Relaxed crystal structures

K2CuTaO4 (P4/mmm), relaxed in r2SCAN:
{"group": "P4/mmm", "cell": {"a": 4.012, "c": 7.502}, "sites": [["K", "2g", 0, 0, 0.2432], ["Cu", "1c", 0.5, 0.5, 0], ["Ta", "1d", 0.5, 0.5, 0.5], ["O", "2e", 0, 0.5, 0.5], ["O", "2h", 0.5, 0.5, 0.2371]]}

Sr4Cu2O7 (C2/m), relaxed in r2SCAN:
{"group": "C2/m", "cell": {"a": 12.56, "b": 3.695, "c": 9.592, "beta": 108.5}, "sites": [["Sr", "4i", 0.1929, 0, 0.6386], ["Sr", "4i", 0.3808, 0, 0.0678], ["Cu", "4i", 0.0894, 0, 0.2019], ["O", "2a", 0, 0, 0], ["O", "4i", 0.0403, 0, 0.7495], ["O", "4i", 0.1808, 0, 0.3858], ["O", "4i", 0.2167, 0, 0.1424]]}
